Relaxed surfaces of CaN7 (R-3m)

Miller indices refer to the conventional cell with roughly a = 9.7 Å, c = 12.0 Å. A slab's termination, or an adsorbate's site, needn't be the most stable one. Unless it was free, the lattice is the bulk crystal's, which may come from another functional.

A (01-12) slab (6 Ca and 42 N atoms), relaxed in r2SCAN with the first 16 atoms held:
48
Lattice="7.0014 0 0 0 9.6938 0 0 0 28.1838" pbc="T T F"
N 2.76 1.954 12.605
N 6.25 2.889 12.623
Ca 4.888 4.847 12.554
N 6.25 6.805 12.623
N 2.76 7.74 12.605
Ca 1.242 0 12.748
N 6.881 1.958 12.679
N 3.37 2.893 12.696
N 3.37 6.8 12.696
N 6.881 7.736 12.679
N 2.59 0 14.716
N 6.757 0 14.725
N 6.075 4.847 14.729
N 3.249 0 15.63
N 6.084 0 15.62
N 6.766 4.847 15.616
N 6.524 1.904 7.413
N 0.109 2.878 7.423
N 0.109 6.815 7.423
N 6.524 7.79 7.413
N 3.575 1.902 7.638
N 2.978 2.865 7.566
N 2.978 6.828 7.566
N 3.575 7.792 7.638
Ca 5.108 0 7.743
Ca 1.508 4.847 7.78
N 0.011 4.847 9.665
N 2.854 4.847 9.695
N 6.314 0 9.761
N 0.028 0 10.639
N 3.521 4.847 10.605
N 6.348 4.847 10.57
Ca 4.597 0 17.569
N 3.164 1.986 17.617
N 2.544 2.927 17.559
N 2.544 6.767 17.559
N 3.164 7.708 17.617
Ca 1.028 4.847 17.724
N 6.059 1.92 17.798
N 6.666 2.872 17.793
N 6.666 6.822 17.793
N 6.059 7.774 17.798
N 2.523 4.847 19.765
N 6.715 4.847 19.879
N 3.797 0 19.967
N 3.125 4.847 20.691
N 6.187 4.847 20.849
N 3.409 0 20.999

A (01-15) slab (10 Ca and 70 N atoms), relaxed in r2SCAN with the first 30 atoms held:
80
Lattice="9.6938 0 0 4.8469 14.6104 0 0 0 28.1301" pbc="T T F"
N 9.694 6.452 11.939
Ca 4.847 1.291 12.344
N 9.694 10.043 12.296
N 4.847 10.682 12.536
N 2.889 2.594 12.75
N 6.805 2.594 12.75
N 1.958 3.205 12.915
N 7.736 3.205 12.915
N 4.847 9.727 13.129
Ca 9.694 4.507 13.321
N 9.694 10.366 13.369
N 9.694 13.957 13.726
N 1.954 5.883 13.979
N 7.74 5.883 13.979
N 2.893 6.487 14.104
N 6.8 6.487 14.104
N 9.694 13.023 14.356
N 4.847 2.004 14.714
Ca 4.847 7.862 14.761
N 9.694 2.642 14.953
N 6.805 9.164 15.167
N 12.583 9.164 15.167
N 7.736 9.776 15.333
N 11.651 9.776 15.333
N 9.694 1.688 15.547
Ca 9.694 11.078 15.738
N 4.847 2.326 15.786
N 4.847 5.917 16.143
N 7.74 12.454 16.396
N 11.647 12.454 16.396
Ca 9.694 2.905 7.845
N 2.028 4.106 7.78
N 7.666 4.106 7.78
N 2.989 4.705 7.96
N 6.705 4.705 7.96
N 9.694 0.713 8.74
Ca 4.847 5.95 8.704
N 2.933 7.41 9.104
N 6.761 7.41 9.104
N 7.733 7.979 9.246
N 11.655 7.979 9.246
N 4.847 14.35 9.341
N 9.694 3.501 10.003
Ca 9.694 9.29 9.966
N 7.751 10.734 10.045
N 11.636 10.734 10.045
N 4.847 4.106 10.165
N 6.769 11.283 10.185
N 12.618 11.283 10.185
N 4.847 3.131 10.74
Ca 4.847 12.552 10.898
N 9.694 3.826 11.088
N 9.694 7.376 11.294
N 6.783 13.9 11.54
N 12.605 13.9 11.54
N 7.725 14.507 11.653
N 11.662 14.507 11.653
N 6.791 13.042 16.549
N 12.596 13.042 16.549
N 4.847 4.984 16.784
Ca 4.847 14.426 17.141
N 4.847 8.495 17.213
N 1.94 1.115 17.566
N 7.753 1.115 17.566
N 2.875 1.728 17.748
N 6.819 1.728 17.748
N 9.694 9.635 17.797
Ca 4.847 3.004 18.087
N 4.847 8.662 18.304
N 9.694 8.94 18.654
N 4.847 12.452 18.705
N 3.059 4.411 19.169
N 6.635 4.411 19.169
N 4.847 11.602 19.412
N 9.694 0.602 19.555
N 2.235 5.03 19.564
N 7.459 5.03 19.564
N 4.847 1.443 20.057
N 9.694 1.019 20.578
N 4.847 0.691 20.866

A (10-14) slab (8 Ca and 56 N atoms), relaxed in r2SCAN with the first 25 atoms held:
64
Lattice="9.6938 0 0 0 11.9578 0 0 0 27.4707" pbc="T T F"
N 4.847 8.736 11.511
N 1.954 4.812 12.231
N 7.74 4.812 12.231
N 1.958 10.782 12.213
N 7.736 10.782 12.213
N 2.893 4.408 12.697
N 6.8 4.408 12.697
N 2.889 10.396 12.715
N 6.805 10.396 12.715
N 0 0.484 13.417
Ca 4.847 9.606 13.827
N 4.847 1.24 13.887
N 4.847 7.222 13.908
N 4.847 0.121 13.994
N 4.847 6.097 13.973
Ca 4.847 3.713 14.054
N 0 0.878 14.465
N 2.889 2.923 15.166
N 6.805 2.923 15.166
N 2.893 8.911 15.185
N 6.8 8.911 15.185
N 1.958 2.537 15.669
N 7.736 2.537 15.669
N 1.954 8.507 15.65
N 7.74 8.507 15.65
N 0 3.945 7.633
N 2.542 0.188 8.631
N 7.152 0.188 8.631
N 0 4.481 8.599
N 2.914 6.5 9.07
N 6.78 6.5 9.07
N 1.737 11.932 9.354
N 7.957 11.932 9.354
N 2.021 6.213 9.656
N 7.673 6.213 9.656
N 4.847 8.456 10.442
Ca 0 5.484 10.933
N 0 1.976 11.008
N 0 3.11 10.998
N 0 7.947 11.042
N 0 9.076 10.999
Ca 0 11.534 11.145
N 4.847 4.646 16.306
Ca 0 1.779 16.819
N 0 5.393 16.801
N 0 4.278 16.947
Ca 0 7.839 16.954
N 0 11.346 17.031
N 0 10.23 17.191
N 4.847 5.136 17.321
N 1.895 1.155 18.151
N 7.799 1.155 18.151
N 1.803 7.197 18.315
N 7.891 7.197 18.315
N 2.852 0.742 18.61
N 6.841 0.742 18.61
N 2.738 6.758 18.791
N 6.955 6.758 18.791
Ca 4.847 6.042 19.486
Ca 4.847 0.108 19.594
N 4.847 9.624 19.723
N 4.847 8.48 19.784
N 4.847 2.459 19.914
N 4.847 3.605 19.913

A (0001) slab (6 Ca and 42 N atoms), relaxed in r2SCAN with the first 16 atoms held:
48
Lattice="9.6938 0 0 -4.8469 8.395 0 0 0 27.0272" pbc="T T F"
N 0 5.597 11.717
N 1.954 1.128 12.13
N 7.74 1.128 12.13
N 4.847 6.139 12.13
N 2.893 1.67 12.423
N 6.8 1.67 12.423
N 4.847 5.054 12.423
N 0 5.597 12.836
Ca 4.847 2.798 13.449
N 4.847 0.538 14.212
N 2.889 3.929 14.212
N 6.805 3.929 14.212
N -1.958 4.466 14.547
N 1.958 4.466 14.547
N 0 7.857 14.547
Ca 0 5.597 15.31
N 4.847 0.213 7.318
N 2.608 4.091 7.318
N 7.086 4.091 7.318
N 0 0 7.472
N -1.786 4.566 7.883
N 1.786 4.566 7.883
N 0 7.659 7.883
N 0 0 8.576
Ca 0 5.597 9.314
N 0 3.327 9.997
N -1.966 6.732 9.997
N 1.966 6.732 9.997
N 0 2.248 10.337
N -2.9 7.271 10.337
N 2.9 7.271 10.337
Ca 0 0 11.13
N 4.847 2.798 15.8
N 0 3.323 16.385
N -1.969 6.733 16.385
N 1.969 6.733 16.385
N 0 2.235 16.674
N -2.912 7.278 16.674
N 2.912 7.278 16.674
N 4.847 2.798 16.934
Ca 0 0 17.681
N 1.861 1.075 18.689
N 7.832 1.075 18.689
N 4.847 6.246 18.689
N 2.819 1.628 18.978
N 6.874 1.628 18.978
N 4.847 5.14 18.978
Ca 4.847 2.798 19.186

A (20-25) slab (10 Ca and 70 N atoms), relaxed in r2SCAN with the first 32 atoms held:
80
Lattice="9.6938 0 0 -4.8469 16.3264 0 0 0 26.7522" pbc="T T F"
N 4.847 0.076 11.325
N -1.958 8.642 11.474
N 1.958 8.642 11.474
N 4.847 10.781 11.793
Ca 0 14.072 11.836
N 2.893 3.063 12.008
N 6.8 3.063 12.008
N 0 11.61 12.119
N 0 10.529 12.427
N 1.954 2.749 12.539
N 7.74 2.749 12.539
Ca 0 8.067 12.71
N 4.847 11.358 12.753
N -1.958 13.496 13.073
N 1.958 13.496 13.073
N 0 5.736 13.221
N 0 4.642 13.488
N -2.889 13.208 13.637
N 2.889 13.208 13.637
Ca 0 2.311 13.999
N 0 15.347 13.956
N -1.954 7.629 14.171
N 1.954 7.629 14.171
N 4.847 16.176 14.282
N 4.847 15.095 14.59
N 2.893 7.315 14.702
N 6.8 7.315 14.702
Ca 4.847 12.633 14.873
N 0 15.924 14.916
N 1.958 1.736 15.236
N 7.736 1.736 15.236
N 4.847 10.302 15.384
N 4.87 8.714 6.258
N 4.862 8.905 7.353
Ca 0 4.528 8
N 0 2.239 8.077
N 0 1.11 8.307
N 2.174 4.177 8.594
N 7.518 4.178 8.593
N 4.846 12.844 8.749
Ca 4.847 15.152 8.736
N 4.845 11.723 8.984
N 3.12 3.877 9.159
N 6.573 3.879 9.158
N 0 6.133 9.73
Ca 4.847 9.489 9.756
N -2.852 14.755 9.873
N 2.853 14.756 9.874
N 4.847 7.077 10.149
N -1.9 14.446 10.412
N 1.901 14.447 10.413
N 4.846 5.99 10.452
Ca 4.847 3.548 10.665
N 0 6.769 10.668
N 2.812 8.97 10.813
N 6.881 8.97 10.813
N 4.847 1.145 10.976
N 4.847 9.194 15.629
N 2.835 1.42 15.876
N 6.859 1.419 15.876
Ca 4.847 6.865 16.097
N 0 3.41 16.282
N 4.848 4.444 16.326
N 4.847 3.329 16.533
N -3.113 12.388 16.679
N 3.11 12.386 16.676
Ca 4.847 0.981 16.921
N -0.001 3.688 17.351
N -2.341 12.137 17.428
N 2.337 12.134 17.424
N 2.816 6.307 17.458
N 6.88 6.31 17.457
N 0 15.094 18.023
N 1.925 6.069 18.069
N 7.772 6.075 18.066
N 4.847 8.199 18.26
N 0.001 14.128 18.566
N 4.847 8.853 19.151
N 4.847 1.818 19.255
N 4.847 2.203 20.292
